Relaxed surfaces of ZrPbO4 (P2/c)

Miller indices refer to the conventional cell with roughly a = 5.0 Å, b = 5.8 Å, c = 5.4 Å, beta = 90.5°. A slab's termination, or an adsorbate's site, needn't be the most stable one. Unless it was free, the lattice is the bulk crystal's, which may come from another functional.

A (010) slab (16 O, 4 Pb and 4 Zr atoms), relaxed in r2SCAN:
24
Lattice="4.9987 0 0 0.0133 5.3593 0 0 0 25.4929" pbc="T T F"
O 3.749 2.895 7.529
O 1.269 5.144 7.529
Pb 2.503 1.34 8.062
Zr 0.01 4.019 8.718
O 3.883 0.321 9.27
O 1.122 2.359 9.27
O 3.906 3.053 10.387
O 1.113 4.986 10.387
Zr 0.003 1.34 10.874
Pb 2.509 4.019 11.67
O 3.666 0.438 12.128
O 1.339 2.242 12.128
O 3.673 3.118 13.365
O 1.346 4.921 13.365
Pb 2.503 1.34 13.823
Zr 0.01 4.019 14.618
O 3.899 0.373 15.106
O 1.107 2.307 15.106
O 3.89 3.001 16.223
O 1.129 5.038 16.223
Zr 0.003 1.34 16.775
Pb 2.509 4.019 17.431
O 3.743 0.215 17.964
O 1.263 2.464 17.964

A (11-1) slab (32 O, 8 Pb and 8 Zr atoms), relaxed in r2SCAN:
48
Lattice="7.3378 0 0 -3.4144 6.925 0 0 0 26.7383" pbc="T T F"
O -0.414 4.996 7.566
O 2.439 4.875 7.787
O 4.74 2.743 7.884
O 0.645 2.319 8.394
O 2.834 0.674 8.549
Pb 2.764 2.932 8.456
Zr 0.991 6.04 8.502
Zr -1.038 3.576 8.768
Pb 0.814 0.2 9.029
O 6.047 0.339 9.333
O -2.405 5.098 9.643
O 0.482 4.86 10
O 2.966 3.103 10.597
O 5.852 2.955 10.82
O 0.901 0.859 11.082
Pb 6.1 0.981 11.539
Zr 4.429 4.385 11.547
O 3.996 0.434 11.613
O 2.859 5.71 11.888
Zr 2.47 1.752 12.081
Pb 0.756 5.171 12.074
O -1.367 5.299 12.566
O 0.991 3.181 12.776
O 3.902 3.029 13.064
O 6.341 1.197 13.674
O 1.914 1.044 13.962
O 0.858 5.852 14.172
Zr 0.435 2.474 14.657
Pb -1.265 5.98 14.664
O 3.97 5.441 14.85
O -1.091 3.792 15.126
Pb 4.143 3.245 15.2
Zr 2.4 6.765 15.191
O 2.004 3.367 15.657
O 4.391 1.271 15.918
O -0.06 1.123 16.142
O -0.991 6.291 16.739
O 1.896 6.053 17.095
O 4.196 3.887 17.405
Pb 2.091 4.026 17.71
Zr 3.944 0.65 17.97
O 0.072 3.552 18.189
Zr -1.5 5.111 18.236
Pb 0.142 1.294 18.283
O 2.261 1.907 18.345
O 5.503 1.483 18.855
O -2.948 6.276 18.951
O -0.095 6.155 19.173

A (100) slab (48 O, 12 Pb and 12 Zr atoms), relaxed in r2SCAN:
72
Lattice="7.9592 0 0 0.7418 7.9245 0 0 0 29.9961" pbc="T T F"
Pb 5.04 1.981 7.306
Pb 4.902 6.171 7.479
O 1.604 1.233 8.397
O 4.783 0.138 8.513
O 1.361 2.457 8.455
O 6.323 5.157 8.702
O 6.659 2.158 8.817
O 4.107 3.305 8.824
O 8.637 7.599 8.825
O 3.163 6.002 8.917
Zr 6.305 0.325 9.926
Zr 6.084 3.736 9.981
Zr 2.851 4.231 10.045
Zr 2.313 7.488 10.046
O 5.465 1.867 11.107
O 4.486 4.608 11.145
O 1.775 5.798 11.066
O 0.157 0.681 11.153
O 2.359 2.681 11.298
O 7.661 3.854 11.275
O 6.692 6.68 11.293
O 3.948 7.804 11.307
Pb 3.882 1.684 12.478
Pb 0.516 2.249 12.5
Pb 8.17 5.651 12.509
Pb 4.86 6.265 12.508
O 6.331 5.159 13.638
O 4.768 0.096 13.678
O 2.033 1.212 13.666
O 1.144 4.061 13.65
O 6.862 2.089 13.9
O 4.167 3.263 13.905
O 3.24 6.05 13.881
O 8.533 7.22 13.906
Zr 6.326 0.307 15.002
Zr 6 3.637 14.995
Zr 2.689 4.246 14.995
Zr 2.42 7.623 15.001
O 0.2 0.681 16.091
O 5.464 1.855 16.096
O 4.535 4.649 16.09
O 1.869 5.818 16.115
O 2.335 2.732 16.33
O 7.558 3.848 16.318
O 3.965 7.807 16.346
O 6.737 6.71 16.358
Pb 3.851 1.695 17.496
Pb 0.485 2.26 17.518
Pb 8.208 5.603 17.488
Pb 4.898 6.217 17.487
O 4.665 0.09 18.721
O 2.008 1.262 18.699
O 1.161 4.064 18.69
O 6.376 5.188 18.703
O 4.21 3.263 18.843
O 6.861 2.077 18.889
O 3.334 6.071 18.93
O 8.583 7.261 18.852
Zr 2.796 4.38 19.95
Zr 6.243 0.208 20.015
Zr 2.258 7.637 19.951
Zr 6.022 3.619 20.07
O 1.946 5.867 21.08
O 0.261 0.639 21.172
O 5.668 1.786 21.179
O 4.431 4.27 21.171
O 6.745 6.711 21.294
O 3.006 1.486 21.541
O 7.544 3.806 21.483
O 2.763 2.711 21.599
Pb 8.166 5.698 22.517
Pb 7.286 1.963 22.69

A (110) slab (24 O, 6 Pb and 6 Zr atoms), relaxed in r2SCAN:
36
Lattice="5.3593 0 0 -0.0124 7.721 0 0 0 25.2224" pbc="T T F"
O 2.438 7.39 7.521
O 0.323 3.403 7.66
O 3.098 4.306 8.237
O 5.008 0.56 8.266
Zr 4.158 2.418 8.341
Pb 3.974 6.278 8.271
O 0.438 5.794 9.16
O 2.306 2.035 9.278
Zr 1.357 3.919 9.311
Pb 1.401 0.112 9.409
O 4.981 2.896 10.103
O 3.097 6.743 10.196
O 0.403 0.199 11.338
O 2.233 4.089 11.261
Pb 3.984 3.08 12.012
Zr 4.022 6.952 12.017
O 3.069 1.161 12.133
O 4.911 5.106 12.139
O 0.435 2.615 13.083
O 2.278 6.56 13.089
Zr 1.325 0.769 13.205
Pb 1.362 4.641 13.211
O 4.943 7.522 13.884
O 3.114 3.632 13.961
O 2.25 0.978 15.026
O 0.366 4.825 15.12
Pb 3.946 7.609 15.814
Zr 3.99 3.802 15.912
O 3.041 5.686 15.944
O 4.908 1.927 16.062
Zr 1.188 5.303 16.882
Pb 1.373 1.443 16.951
O 2.249 3.415 16.985
O 0.339 7.161 16.956
O 5.024 4.318 17.562
O 2.909 0.331 17.701
